Relaxed structures from a DFT study of Cl on O's site next to a vacancy of O in ZrO2 (P21/c)

They can include metastable forms and reference structures, such as a clean host or a free molecule. Learned potentials proposed many of the starting structures, and made any amorphous part.

A periodic cell (ClO94Zr48, charge +3), relaxed in HSE06:
143
Lattice="-4.2653 -10.3944 -5.2491 4.2653 -10.3944 5.2491 -11.1837 5.1972 5.2491" pbc="T T T"
Zr -3.373 -10.169 -3.743
O -4.98 -9.089 -2.753
O -4.732 -11.751 -2.591
O -4.484 -6.535 -2.498
O -7.734 -9.606 -1.986
O -2.651 -9.515 -1.856
O -2.558 -14.701 -1.833
O -2.562 -4.156 -1.829
Zr -6.089 -5.452 -1.534
Zr -5.998 -10.52 -1.412
Zr -3.783 -13.238 -1.07
Zr -8.959 -8.032 -1.105
Zr -3.787 -7.987 -1.096
O -7.209 -12.074 -0.887
O -2.094 -17.276 -0.764
O -2.133 -12.078 -0.775
O -12.396 -6.892 -0.793
O -7.257 -6.941 -0.803
O -2.107 -6.875 -0.78
O -0.182 -19.501 -0.119
O -5.371 -14.317 -0.129
O -0.219 -14.312 -0.105
O -10.526 -9.139 -0.123
O -5.358 -9.115 -0.094
O -0.231 -9.134 -0.115
O -5.371 -3.954 -0.121
O -0.21 -3.975 -0.119
O -10.554 -3.942 -0.114
O -4.896 -11.639 0.121
O -10.06 -6.496 0.114
O -4.936 -6.467 0.129
Cl -2.478 -0.805 0.134
O -8.151 -8.766 0.703
O -3.042 -13.9 0.773
O -3.032 -8.69 0.783
O -13.332 -3.508 0.801
O -8.213 -3.543 0.755
O -2.989 -3.432 0.757
Zr -1.363 -17.962 1.102
Zr -6.474 -12.766 1.083
Zr -1.346 -12.77 1.098
Zr -11.648 -7.592 1.107
Zr -6.503 -7.571 1.112
Zr -1.325 -7.595 1.106
Zr -1.142 -2.679 1.112
Zr -11.626 -2.377 1.112
Zr -6.567 -2.397 1.115
Zr -4.263 -15.378 1.528
Zr 0.905 -15.358 1.527
Zr -9.392 -10.181 1.521
Zr -4.233 -10.164 1.549
Zr 0.999 -5.075 1.54
Zr -9.419 -4.995 1.524
Zr -4.24 -4.996 1.544
Zr -4.482 0.312 1.481
Zr 0.911 -10.185 1.552
O -2.549 -16.486 1.84
O -7.691 -11.304 1.827
O -2.54 -11.294 1.846
O -12.914 -6.143 1.846
O -2.525 -6.082 1.829
O -7.732 -6.151 1.867
O -7.709 -0.907 1.854
O -0.689 -14.272 2.524
O -5.828 -14.247 2.494
O -10.965 -9.071 2.504
O -0.642 -9.096 2.511
O -5.818 -9.039 2.508
O -10.985 -3.878 2.513
O -0.584 -3.947 2.54
O -5.803 -3.849 2.494
O -5.879 1.368 2.504
O -5.363 -16.924 2.743
O -10.484 -11.737 2.745
O -5.366 -11.715 2.736
O -0.204 -6.557 2.744
O -10.553 -6.53 2.747
O -5.359 -6.499 2.738
O -10.522 -1.341 2.741
O -5.347 -1.294 2.731
O -0.216 -11.752 2.803
O 1.763 -9.379 3.329
O -8.634 -14.677 3.395
O -3.501 -14.707 3.404
O -3.499 -9.483 3.417
O -8.605 -9.439 3.367
O -8.614 -4.262 3.355
O -3.453 -4.272 3.375
O -8.634 0.887 3.407
Zr -6.925 -15.8 3.728
Zr -12.039 -10.617 3.75
Zr -6.924 -10.596 3.712
Zr -1.835 -10.626 3.727
Zr -12.101 -5.416 3.727
Zr -6.942 -5.403 3.722
Zr -1.782 -5.437 3.733
Zr -12.079 -0.243 3.7
Zr -6.958 -0.236 3.748
Zr 0.307 -13.276 4.139
Zr -4.718 -13.218 4.136
Zr 0.484 -8.002 4.146
Zr -9.848 -2.85 4.147
Zr -4.668 -2.795 4.121
Zr -9.795 2.391 4.112
Zr -9.783 -13.171 4.164
Zr -9.836 -8.008 4.156
Zr -4.717 -8.001 4.153
O -3.035 -12.116 4.446
O -8.133 -12.054 4.494
O -3.018 -6.87 4.46
O -8.16 -1.691 4.488
O -8.198 -6.801 4.555
O -6.275 -9.12 5.13
O -1.164 -9.108 5.117
O -6.233 -3.926 5.11
O -11.013 3.85 5.266
O -5.802 -11.659 5.371
O -0.809 -11.659 5.393
O -10.945 -11.642 5.384
O -10.975 -6.463 5.392
O -5.817 -6.459 5.351
O -0.673 -6.451 5.357
O -10.939 -1.291 5.369
O -5.803 -1.276 5.357
O -9.051 -8.739 5.999
O -3.945 -8.68 6.036
O -9.015 -3.611 5.977
O -3.901 -3.474 5.991
O -9.092 1.68 6.023
O 1.137 -8.637 6.062
Zr -2.26 -7.53 6.329
Zr -7.35 -2.4 6.312
Zr -7.38 -7.58 6.356
Zr -5.082 -4.968 6.724
Zr -5.139 -10.17 6.764
O -8.602 -11.299 7.122
O -3.411 -6.06 7.074
O -8.548 -0.963 7.117
O -8.671 -6.279 7.349
O -6.674 -3.869 7.729
O -6.696 -9.05 7.762
O -6.192 -6.5 7.937
Zr -7.654 -5.269 8.866

A periodic cell (ClO94Zr48, charge +2, net moment 1 μB), relaxed in HSE06:
143
Lattice="-4.2653 -10.3944 -5.2491 4.2653 -10.3944 5.2491 -11.1837 5.1972 5.2491" pbc="T T T"
Zr -3.365 -10.17 -3.733
O -4.943 -9.078 -2.772
O -4.48 -11.752 -2.509
O -4.48 -6.548 -2.525
O -7.757 -9.526 -1.858
O -2.622 -14.717 -1.818
O -2.615 -9.495 -1.84
Zr -6.04 -10.616 -1.544
Zr -6.101 -5.495 -1.539
Zr -3.801 -13.216 -1.075
Zr -8.981 -8.033 -1.099
Zr -3.808 -8.013 -1.101
O -2.074 -17.348 -0.84
O -7.237 -12.094 -0.816
O -2.094 -12.1 -0.784
O -12.419 -6.88 -0.784
O -7.262 -6.95 -0.804
O -2.119 -6.839 -0.782
O -0.181 -19.479 -0.146
O -5.369 -14.341 -0.112
O -0.245 -14.325 -0.112
O -10.549 -9.12 -0.11
O -5.379 -9.144 -0.139
O -0.233 -9.137 -0.113
O -5.525 -4.004 -0.073
O -0.21 -3.99 -0.076
O -10.546 -3.921 -0.115
O -4.918 -11.663 0.113
O -10.076 -6.46 0.119
O -4.93 -6.483 0.109
O -3.089 -3.504 0.662
O -3.043 -13.884 0.811
O -8.207 -8.698 0.79
O -3.047 -8.682 0.781
O -13.344 -3.462 0.81
O -8.257 -3.46 0.831
Zr -1.346 -17.986 1.079
Zr -6.487 -12.765 1.094
Zr -1.349 -12.761 1.085
Zr -11.648 -7.574 1.107
Zr -6.504 -7.583 1.102
Zr -1.341 -7.579 1.105
Zr -11.628 -2.371 1.112
Zr -1.313 -2.466 1.167
Zr -6.574 -2.377 1.162
Zr -4.264 -15.376 1.527
Zr 0.876 -15.417 1.475
Zr -9.4 -10.175 1.54
Zr -4.262 -10.171 1.507
Zr 0.92 -10.177 1.508
Zr -9.416 -4.993 1.535
Zr -4.259 -5.004 1.538
Zr 0.919 -4.997 1.536
Zr -4.251 0.214 1.531
O -2.537 -0.943 1.724
O -2.542 -16.492 1.809
O -7.693 -11.295 1.846
O -2.551 -11.267 1.813
O -12.854 -6.079 1.831
O -7.687 -6.077 1.819
O -2.543 -6.092 1.838
O -7.706 -0.863 1.84
O -5.822 -14.249 2.507
O -10.974 -9.052 2.517
O -5.831 -9.052 2.501
O -0.651 -9.05 2.519
O -10.975 -3.861 2.515
O -5.827 -3.86 2.521
O -0.681 -3.865 2.521
O -5.825 1.333 2.513
O -0.623 -14.291 2.552
O -5.36 -16.93 2.746
O -10.505 -11.72 2.738
O -5.354 -11.721 2.744
O -0.269 -11.74 2.749
O -5.357 -6.523 2.734
O -0.21 -6.528 2.743
O -5.376 -1.326 2.743
O -10.524 -6.533 2.751
O -10.505 -1.347 2.755
O -8.635 -14.682 3.406
O -3.505 -14.721 3.425
O -8.658 -9.519 3.446
O -3.509 -9.489 3.406
O -3.471 -4.275 3.373
O -8.651 0.907 3.434
O 1.641 -9.643 3.487
O -8.66 -4.343 3.456
Zr -6.93 -15.802 3.727
Cl 2.397 -12.706 3.741
Zr -12.08 -10.604 3.711
Zr -6.917 -10.591 3.723
Zr -1.83 -10.578 3.705
Zr -12.087 -5.405 3.722
Zr -6.936 -5.418 3.731
Zr -1.786 -5.429 3.731
Zr -11.992 -0.277 3.744
Zr -6.934 -0.2 3.732
Zr -9.78 -13.163 4.149
Zr -4.701 -13.209 4.147
Zr -4.69 -2.808 4.139
Zr 0.071 -13.231 4.21
Zr -9.843 -8.011 4.159
Zr -4.704 -7.994 4.151
Zr 0.457 -8.027 4.154
Zr -9.829 -2.836 4.166
Zr -9.835 2.391 4.156
O -2.957 -12.133 4.449
O -8.103 -6.965 4.423
O -8.116 -1.721 4.434
O -8.119 -12.062 4.497
O -2.986 -6.896 4.461
O -1.113 -9.154 5.139
O -6.269 -9.107 5.136
O -6.258 -3.923 5.13
O -5.788 -6.454 5.349
O -11.102 3.956 5.344
O -0.681 -11.694 5.379
O -10.951 -11.648 5.353
O -5.796 -11.639 5.374
O -10.945 -6.458 5.379
O -0.642 -6.485 5.362
O -10.94 -1.291 5.366
O -5.794 -1.247 5.36
O -3.932 -8.681 6.037
O 1.212 -8.689 6.041
O -3.914 -3.492 6.012
O -9.123 -8.649 6.129
O -9.13 -3.401 6.097
O -9.116 1.75 6.063
Zr -7.38 -7.554 6.343
Zr -2.219 -7.58 6.35
Zr -7.364 -2.353 6.318
Zr -5.092 -4.982 6.74
Zr -5.14 -10.143 6.768
O -8.43 -5.863 6.881
O -8.536 -0.841 7.048
O -8.574 -11.224 7.137
O -3.402 -6.079 7.073
O -6.667 -3.822 7.741
O -6.698 -9.067 7.764
O -6.196 -6.505 7.972
Zr -7.679 -5.221 8.859

A periodic cell (ClO94Zr48, charge +1), relaxed in HSE06:
143
Lattice="-4.2653 -10.3944 -5.2491 4.2653 -10.3944 5.2491 -11.1837 5.1972 5.2491" pbc="T T T"
Zr -3.358 -10.183 -3.754
O -4.87 -9.032 -2.75
O -4.49 -11.725 -2.49
O -4.493 -6.492 -2.542
O -2.578 -14.663 -1.854
O -7.712 -9.476 -1.851
O -2.607 -4.29 -1.849
Zr -6.05 -10.636 -1.512
Zr -6.066 -5.392 -1.533
Zr -3.867 -7.959 -1.243
Zr -3.814 -13.226 -1.1
Zr -8.944 -8.015 -1.103
O -2.112 -17.271 -0.792
O -7.265 -12.104 -0.793
O -2.126 -12.084 -0.792
O -12.411 -6.861 -0.758
O -7.236 -6.888 -0.779
O -2.09 -6.927 -0.766
O -0.251 -19.515 -0.143
O -5.396 -14.355 -0.125
O -0.227 -14.314 -0.124
O -10.515 -9.112 -0.118
O -5.282 -9.122 -0.083
O -10.524 -3.939 -0.119
O -5.376 -3.936 -0.126
O -0.217 -3.922 -0.126
O -4.972 -11.711 0.15
O -10.055 -6.466 0.124
O -4.886 -6.481 0.107
Cl -2.569 -9.445 0.33
O -3.038 -13.949 0.742
O -8.162 -8.719 0.769
O -13.367 -3.498 0.792
O -8.174 -3.533 0.774
O -3.026 -3.534 0.767
Zr -1.352 -17.953 1.058
Zr -6.553 -12.831 1.1
Zr -1.372 -12.77 1.102
Zr -6.481 -7.582 1.093
Zr -11.629 -7.543 1.113
Zr -1.138 -7.47 1.099
Zr -11.659 -2.392 1.128
Zr -6.491 -2.373 1.117
Zr -1.338 -2.384 1.096
Zr -4.259 -15.381 1.513
Zr 0.899 -15.347 1.506
Zr -9.396 -10.167 1.52
Zr 0.941 -10.161 1.504
Zr -9.395 -4.99 1.527
Zr -4.232 -4.993 1.509
Zr 0.954 -4.921 1.53
Zr -4.236 0.214 1.518
Zr -4.441 -10.362 1.668
O -2.562 -16.505 1.846
O -2.551 -6.22 1.836
O -7.693 -6.126 1.843
O -7.699 -11.304 1.851
O -12.839 -6.038 1.867
O -7.718 -0.94 1.895
O -2.541 -0.906 1.853
O -2.701 -11.517 2.004
O -5.819 -14.27 2.502
O -0.669 -14.242 2.497
O -5.869 -9.094 2.536
O -10.967 -9.042 2.499
O -0.636 -9.023 2.469
O -10.948 -3.864 2.489
O -5.796 -3.883 2.492
O -0.664 -3.867 2.5
O -5.794 1.324 2.499
O -5.362 -16.932 2.746
O -10.499 -11.725 2.745
O -5.352 -6.558 2.731
O -0.165 -6.497 2.74
O -5.357 -1.338 2.74
O -5.429 -11.756 2.804
O -0.248 -11.695 2.751
O -10.526 -6.508 2.76
O -10.523 -1.328 2.76
O -3.439 -9.402 3.252
O -8.623 -14.679 3.393
O -3.478 -14.663 3.396
O -8.666 -9.486 3.421
O 1.672 -9.493 3.402
O -8.588 -4.283 3.38
O -3.465 -4.311 3.376
O -8.614 0.93 3.4
Zr -6.933 -15.816 3.719
Zr -12.067 -10.601 3.717
Zr -1.799 -10.639 3.725
Zr -12.111 -5.37 3.722
Zr -6.918 -5.435 3.716
Zr -1.783 -5.435 3.723
Zr -12.092 -0.206 3.714
Zr -6.914 -0.206 3.73
Zr -7.011 -10.614 3.781
Zr -9.856 -13.224 4.143
Zr 0.453 -13.205 4.145
Zr -4.687 -8.025 4.149
Zr 0.467 -8.029 4.145
Zr -9.76 -2.808 4.113
Zr -4.699 -2.836 4.125
Zr -9.835 2.389 4.144
Zr -4.694 -13.233 4.191
Zr -9.865 -7.984 4.157
O -8.167 -12.101 4.488
O 2.141 -12.081 4.473
O -8.145 -6.882 4.47
O -3.003 -6.881 4.484
O -8.1 -1.667 4.489
O -3.053 -12.011 4.561
O -6.259 -9.133 5.14
O -1.104 -9.143 5.111
O -11.247 -3.865 5.085
O -6.253 -3.943 5.116
O -5.836 -11.67 5.402
O -0.662 -11.674 5.372
O -10.959 -11.648 5.357
O -5.797 -6.48 5.362
O -0.658 -6.483 5.361
O -10.98 -6.447 5.4
O -5.768 -1.261 5.365
O -10.892 -1.211 5.37
O -10.967 3.914 5.36
O -3.889 -8.766 5.979
O -9.073 -8.692 6.028
O 1.235 -8.711 6.015
O -9.013 -3.493 6.039
O -3.936 -3.542 6.003
O -9.063 1.741 6.035
Zr -7.371 -7.584 6.344
Zr -2.224 -7.589 6.343
Zr -7.344 -2.368 6.354
Zr -5.132 -10.19 6.786
Zr -5.144 -5.002 6.776
O -8.595 -11.294 7.098
O -8.576 -6.11 7.093
O -3.445 -6.136 7.102
O -8.553 -0.878 7.087
O -6.691 -3.872 7.749
O -6.701 -9.067 7.753
O -6.244 -6.534 7.989
Zr -7.822 -5.422 8.972

A periodic cell (ClO94Zr48, charge +3), relaxed in DD-r2SCAN (20.6% exact exchange):
143
Lattice="-4.2734 -10.3983 -5.2344 4.2734 -10.3983 5.2344 -11.1317 5.1992 5.2344" pbc="T T T"
Zr -3.38 -10.182 -3.733
O -4.986 -9.094 -2.743
O -4.706 -11.756 -2.583
O -4.473 -6.541 -2.495
O -7.731 -9.623 -1.967
O -2.574 -14.73 -1.808
O -2.67 -9.545 -1.83
O -2.568 -4.168 -1.809
Zr -6.076 -5.45 -1.529
Zr -5.986 -10.525 -1.41
Zr -3.779 -13.239 -1.067
Zr -8.939 -8.032 -1.103
Zr -3.783 -7.988 -1.093
O -7.176 -12.102 -0.906
O -2.077 -17.305 -0.779
O -2.111 -12.11 -0.792
O -7.22 -6.969 -0.823
O -12.346 -6.923 -0.814
O -2.089 -6.901 -0.795
O -0.188 -19.511 -0.115
O -5.364 -14.327 -0.122
O -0.228 -14.322 -0.098
O -10.505 -9.148 -0.116
O -5.349 -9.123 -0.09
O -0.239 -9.141 -0.107
O -5.362 -3.957 -0.114
O -0.217 -3.982 -0.114
O -10.533 -3.948 -0.108
O -4.875 -11.645 0.114
O -10.024 -6.499 0.108
O -4.914 -6.468 0.123
Cl -2.457 -0.784 0.181
O -8.139 -8.752 0.716
O -3.05 -13.882 0.794
O -3.038 -8.67 0.804
O -13.307 -3.49 0.819
O -8.206 -3.52 0.774
O -2.989 -3.419 0.77
Zr -1.355 -17.975 1.099
Zr -6.45 -12.779 1.081
Zr -1.337 -12.782 1.097
Zr -11.609 -7.602 1.104
Zr -6.477 -7.581 1.107
Zr -1.317 -7.604 1.104
Zr -1.136 -2.682 1.118
Zr -11.589 -2.386 1.109
Zr -6.543 -2.405 1.112
Zr -4.246 -15.392 1.523
Zr 0.907 -15.37 1.524
Zr -9.361 -10.191 1.516
Zr -4.217 -10.175 1.544
Zr 0.998 -5.082 1.535
Zr -9.389 -5.004 1.518
Zr -4.221 -5.005 1.539
Zr -4.469 0.304 1.483
Zr 0.91 -10.197 1.55
O -2.516 -16.468 1.814
O -7.646 -11.289 1.802
O -2.507 -11.274 1.819
O -12.851 -6.123 1.821
O -7.688 -6.135 1.841
O -2.492 -6.062 1.805
O -7.66 -0.882 1.825
O -5.809 -14.252 2.493
O -0.683 -14.276 2.526
O -10.932 -9.074 2.503
O -0.639 -9.099 2.512
O -5.799 -9.042 2.504
O -10.953 -3.879 2.512
O -5.783 -3.851 2.49
O -0.581 -3.948 2.542
O -5.863 1.367 2.507
O -5.33 -16.936 2.729
O -10.437 -11.746 2.733
O -5.333 -11.724 2.722
O -0.185 -6.563 2.731
O -10.504 -6.536 2.735
O -5.326 -6.507 2.725
O -10.474 -1.346 2.728
O -5.318 -1.3 2.72
O -0.199 -11.758 2.793
O 1.76 -9.4 3.333
O -8.613 -14.708 3.405
O -3.498 -14.741 3.418
O -8.581 -9.462 3.371
O -3.497 -9.516 3.431
O -8.591 -4.286 3.359
O -3.448 -4.3 3.386
O -8.619 0.856 3.421
Zr -6.89 -15.803 3.718
Zr -11.99 -10.619 3.74
Zr -6.889 -10.597 3.701
Zr -1.816 -10.627 3.717
Zr -12.051 -5.415 3.718
Zr -6.906 -5.401 3.71
Zr -1.761 -5.438 3.725
Zr -12.027 -0.241 3.691
Zr -6.924 -0.234 3.74
Zr 0.319 -13.274 4.133
Zr -4.691 -13.22 4.124
Zr -9.795 -8.009 4.145
Zr -4.689 -8.001 4.141
Zr 0.495 -8.003 4.136
Zr -9.806 -2.851 4.134
Zr -4.64 -2.793 4.109
Zr -9.752 2.392 4.099
Zr -9.743 -13.175 4.152
O -2.988 -12.151 4.409
O -2.974 -6.903 4.427
O -8.077 -12.081 4.464
O -8.147 -6.818 4.53
O -8.103 -1.719 4.455
O -6.244 -9.128 5.12
O -1.15 -9.116 5.11
O -6.201 -3.933 5.099
O -10.956 3.849 5.248
O -5.758 -11.664 5.349
O -5.773 -6.462 5.331
O -0.644 -6.454 5.338
O -10.879 -1.293 5.349
O -5.759 -1.277 5.337
O -0.78 -11.665 5.373
O -10.886 -11.647 5.364
O -10.915 -6.466 5.374
O -9.014 -8.732 5.993
O -3.931 -8.658 6.045
O -8.975 -3.604 5.974
O -3.884 -3.453 5.993
O -9.063 1.704 6.027
O 1.14 -8.622 6.063
Zr -7.333 -7.591 6.339
Zr -2.229 -7.541 6.313
Zr -7.303 -2.409 6.295
Zr -5.1 -10.182 6.745
Zr -5.042 -4.976 6.704
O -3.354 -6.036 7.031
O -8.537 -11.288 7.088
O -8.48 -0.943 7.076
O -8.618 -6.284 7.33
O -6.654 -9.055 7.745
O -6.631 -3.871 7.71
O -6.139 -6.505 7.911
Zr -7.601 -5.273 8.846

A periodic cell (ClO94Zr48, charge +2, net moment 1 μB), relaxed in DD-r2SCAN (20.6% exact exchange):
143
Lattice="-4.2734 -10.3983 -5.2344 4.2734 -10.3983 5.2344 -11.1317 5.1992 5.2344" pbc="T T T"
Zr -3.371 -10.182 -3.72
O -4.947 -9.081 -2.756
O -4.47 -11.759 -2.507
O -4.47 -6.554 -2.52
O -2.64 -14.751 -1.79
O -7.757 -9.553 -1.832
O -2.633 -9.525 -1.812
Zr -6.029 -10.617 -1.537
Zr -6.09 -5.493 -1.531
Zr -3.796 -13.218 -1.072
Zr -8.961 -8.033 -1.094
Zr -3.804 -8.015 -1.096
O -2.053 -17.382 -0.859
O -7.203 -12.124 -0.83
O -2.074 -12.132 -0.802
O -7.226 -6.979 -0.821
O -12.368 -6.913 -0.803
O -2.103 -6.865 -0.796
O -0.189 -19.494 -0.136
O -5.362 -14.351 -0.104
O -0.252 -14.335 -0.103
O -5.373 -9.15 -0.129
O -10.526 -9.129 -0.101
O -0.241 -9.144 -0.105
O -5.513 -4.008 -0.064
O -0.218 -3.994 -0.07
O -10.523 -3.928 -0.107
O -4.896 -11.667 0.108
O -10.039 -6.464 0.114
O -4.91 -6.483 0.106
O -3.086 -3.493 0.672
O -3.05 -13.867 0.832
O -8.199 -8.679 0.811
O -3.053 -8.664 0.802
O -13.321 -3.442 0.83
O -8.25 -3.438 0.854
Zr -1.336 -18 1.079
Zr -6.463 -12.777 1.094
Zr -1.34 -12.773 1.084
Zr -11.61 -7.584 1.106
Zr -6.481 -7.593 1.102
Zr -1.331 -7.589 1.105
Zr -11.589 -2.381 1.111
Zr -1.304 -2.472 1.167
Zr -6.551 -2.385 1.165
Zr -4.248 -15.39 1.523
Zr 0.88 -15.427 1.474
Zr -9.369 -10.187 1.537
Zr -4.245 -10.182 1.505
Zr 0.922 -10.19 1.505
Zr -9.385 -5.003 1.532
Zr -4.243 -5.013 1.537
Zr 0.921 -5.006 1.532
Zr -4.235 0.207 1.529
O -2.511 -0.927 1.706
O -2.51 -16.475 1.785
O -7.646 -11.277 1.822
O -2.519 -11.249 1.789
O -12.792 -6.057 1.805
O -7.642 -6.056 1.796
O -2.512 -6.073 1.816
O -7.657 -0.839 1.815
O -5.803 -14.255 2.509
O -10.94 -9.055 2.518
O -5.811 -9.055 2.502
O -0.646 -9.056 2.521
O -10.941 -3.862 2.516
O -5.808 -3.861 2.523
O -0.675 -3.866 2.523
O -5.806 1.333 2.514
O -0.621 -14.298 2.552
O -5.327 -16.942 2.734
O -10.459 -11.729 2.727
O -5.321 -11.731 2.732
O -0.251 -11.749 2.737
O -10.477 -6.539 2.738
O -5.326 -6.529 2.725
O -0.191 -6.535 2.73
O -10.46 -1.35 2.742
O -5.343 -1.332 2.733
O -3.501 -14.753 3.439
O -8.616 -14.716 3.421
O -3.506 -9.523 3.423
O -3.464 -4.3 3.385
O 1.635 -9.672 3.497
O -8.638 -9.549 3.457
O -8.643 -4.373 3.471
O -8.633 0.876 3.452
Zr -6.894 -15.805 3.718
Cl 2.407 -12.719 3.714
Zr -12.031 -10.605 3.704
Zr -6.882 -10.592 3.715
Zr -1.808 -10.579 3.698
Zr -12.037 -5.405 3.714
Zr -6.904 -5.417 3.726
Zr -1.765 -5.429 3.723
Zr -11.947 -0.271 3.731
Zr -6.9 -0.198 3.725
Zr -9.74 -13.167 4.139
Zr -4.673 -13.21 4.137
Zr -9.8 -8.012 4.148
Zr -4.676 -7.995 4.141
Zr 0.472 -8.028 4.142
Zr -4.663 -2.805 4.132
Zr -9.793 2.395 4.146
Zr 0.085 -13.233 4.201
Zr -9.788 -2.833 4.155
O -2.911 -12.17 4.416
O -8.047 -6.992 4.393
O -2.943 -6.926 4.429
O -8.057 -1.753 4.401
O -8.06 -12.096 4.463
O -1.097 -9.161 5.132
O -6.239 -9.115 5.129
O -6.227 -3.93 5.125
O -10.893 -11.654 5.334
O -5.745 -6.457 5.332
O -0.612 -6.488 5.342
O -10.883 -1.289 5.345
O -5.752 -1.248 5.343
O -11.043 3.953 5.324
O -0.655 -11.696 5.362
O -5.751 -11.644 5.354
O -10.886 -6.461 5.359
O -3.916 -8.66 6.045
O 1.216 -8.672 6.044
O -3.898 -3.47 6.02
O -9.086 -8.638 6.122
O -9.099 -3.381 6.104
O -9.089 1.777 6.072
Zr -7.334 -7.565 6.327
Zr -2.187 -7.591 6.334
Zr -7.32 -2.363 6.304
Zr -5.1 -10.155 6.75
Zr -5.054 -4.991 6.724
O -8.367 -5.851 6.844
O -3.346 -6.058 7.033
O -8.465 -0.816 7.005
O -8.508 -11.214 7.099
O -6.651 -9.072 7.746
O -6.624 -3.822 7.728
O -6.144 -6.511 7.948
Zr -7.627 -5.225 8.841

A periodic cell (ClO94Zr48, charge +1), relaxed in DD-r2SCAN (20.6% exact exchange):
143
Lattice="-4.2734 -10.3983 -5.2344 4.2734 -10.3983 5.2344 -11.1317 5.1992 5.2344" pbc="T T T"
Zr -3.369 -10.185 -3.742
O -4.885 -9.034 -2.735
O -4.483 -11.728 -2.487
O -4.486 -6.495 -2.541
O -2.597 -14.684 -1.832
O -7.719 -9.498 -1.825
O -2.628 -4.311 -1.825
Zr -6.041 -10.631 -1.507
Zr -6.054 -5.387 -1.528
Zr -3.861 -7.959 -1.242
Zr -3.813 -13.222 -1.095
Zr -8.928 -8.009 -1.099
O -2.097 -17.295 -0.809
O -7.235 -12.126 -0.808
O -2.119 -12.093 -0.801
O -12.366 -6.882 -0.774
O -7.205 -6.908 -0.794
O -2.079 -6.939 -0.777
O -0.263 -19.52 -0.135
O -5.393 -14.357 -0.117
O -0.239 -14.317 -0.118
O -10.497 -9.111 -0.11
O -5.277 -9.123 -0.076
O -10.506 -3.937 -0.112
O -5.373 -3.935 -0.119
O -0.228 -3.922 -0.119
O -4.955 -11.71 0.146
O -10.023 -6.462 0.119
O -4.866 -6.479 0.103
Cl -2.567 -9.445 0.333
O -3.042 -13.936 0.752
O -8.157 -8.695 0.788
O -13.346 -3.472 0.807
O -8.168 -3.509 0.794
O -3.032 -3.513 0.783
Zr -1.347 -17.961 1.057
Zr -6.533 -12.836 1.1
Zr -1.368 -12.776 1.1
Zr -6.46 -7.585 1.091
Zr -11.595 -7.547 1.111
Zr -1.129 -7.475 1.094
Zr -11.624 -2.394 1.124
Zr -6.471 -2.374 1.117
Zr -1.332 -2.387 1.094
Zr -4.246 -15.387 1.51
Zr 0.897 -15.354 1.501
Zr -9.369 -10.171 1.517
Zr 0.939 -10.166 1.5
Zr -9.367 -4.993 1.524
Zr -4.22 -4.997 1.506
Zr 0.953 -4.923 1.526
Zr -4.224 0.212 1.515
Zr -4.43 -10.366 1.665
O -2.537 -16.488 1.825
O -7.657 -11.28 1.828
O -2.531 -6.209 1.82
O -7.65 -6.101 1.82
O -12.786 -6.018 1.844
O -2.515 -0.882 1.83
O -7.679 -0.917 1.878
O -2.688 -11.515 1.998
O -5.803 -14.271 2.501
O -0.669 -14.242 2.496
O -5.853 -9.092 2.536
O -10.937 -9.037 2.5
O -0.637 -9.023 2.468
O -10.917 -3.858 2.488
O -5.781 -3.88 2.493
O -0.665 -3.865 2.499
O -5.779 1.331 2.499
O -5.332 -16.936 2.734
O -10.456 -11.727 2.733
O -0.233 -11.697 2.736
O -5.323 -6.559 2.72
O -10.484 -6.506 2.748
O -0.15 -6.499 2.726
O -10.48 -1.326 2.748
O -5.326 -1.336 2.728
O -5.407 -11.762 2.796
O -3.429 -9.41 3.254
O -8.606 -14.703 3.405
O -3.47 -14.681 3.404
O -8.652 -9.508 3.435
O 1.659 -9.517 3.414
O -8.571 -4.303 3.394
O -3.46 -4.328 3.385
O -8.597 0.912 3.414
Zr -6.901 -15.812 3.711
Zr -12.021 -10.595 3.707
Zr -1.781 -10.634 3.715
Zr -12.069 -5.358 3.708
Zr -6.886 -5.427 3.707
Zr -1.766 -5.429 3.714
Zr -12.046 -0.196 3.704
Zr -6.882 -0.197 3.722
Zr -6.982 -10.609 3.774
Zr -9.818 -13.22 4.132
Zr 0.463 -13.203 4.134
Zr -9.828 -7.975 4.147
Zr -4.663 -8.018 4.14
Zr 0.476 -8.024 4.134
Zr -9.72 -2.799 4.102
Zr -4.674 -2.828 4.115
Zr -9.797 2.4 4.134
Zr -4.669 -13.228 4.181
O 2.164 -12.106 4.441
O -8.093 -6.904 4.439
O -8.113 -12.126 4.455
O -3.022 -12.022 4.543
O -2.968 -6.896 4.46
O -8.043 -1.689 4.459
O -6.232 -9.134 5.133
O -1.093 -9.144 5.104
O -11.2 -3.863 5.075
O -6.227 -3.942 5.109
O -10.904 -11.646 5.337
O -5.757 -6.477 5.344
O -0.631 -6.479 5.341
O -5.726 -1.254 5.346
O -10.836 -1.207 5.348
O -10.914 3.922 5.341
O -5.797 -11.667 5.384
O -0.635 -11.673 5.352
O -10.928 -6.442 5.379
O -9.047 -8.665 6.033
O -3.872 -8.748 5.981
O 1.233 -8.688 6.019
O -8.987 -3.462 6.048
O -3.923 -3.516 6.008
O -9.037 1.771 6.04
Zr -7.329 -7.587 6.328
Zr -2.194 -7.592 6.327
Zr -7.3 -2.37 6.338
Zr -5.096 -10.195 6.77
Zr -5.109 -5.005 6.759
O -8.486 -0.848 7.046
O -8.53 -11.272 7.058
O -8.509 -6.083 7.053
O -3.397 -6.114 7.066
O -6.663 -9.063 7.738
O -6.653 -3.868 7.735
O -6.193 -6.536 7.962
Zr -7.768 -5.415 8.949
